Relaxed crystal structures

Th2InGe2 (P4/mbm), relaxed in r2SCAN:
{"group": "P4/mbm", "cell": {"a": 7.541, "c": 4.388}, "sites": [["Th", "4g", 0.182, 0.682, 0], ["Ge", "4h", 0.3811, 0.8811, 0.5], ["In", "2b", 0, 0, 0.5]]}

Ti2Pd2In (P4/mbm), relaxed in PBE:
{"group": "P4/mbm", "cell": {"a": 7.452, "c": 3.115}, "sites": [["Ti", "4g", 0.1677, 0.6677, 0], ["Pd", "4h", 0.3709, 0.8709, 0.5], ["In", "2b", 0, 0, 0.5]]}

Ti2Pt2In (P4/mbm), relaxed in r2SCAN:
{"group": "P4/mbm", "cell": {"a": 7.386, "c": 3.135}, "sites": [["Ti", "4g", 0.1659, 0.6659, 0], ["Pt", "4h", 0.3688, 0.8688, 0.5], ["In", "2b", 0, 0, 0.5]]}

Zr2Pt2In (P4/mbm), relaxed in r2SCAN:
{"group": "P4/mbm", "cell": {"a": 7.566, "c": 3.41}, "sites": [["Zr", "4g", 0.1684, 0.6684, 0], ["Pt", "4h", 0.3698, 0.8698, 0.5], ["In", "2b", 0, 0, 0.5]]}
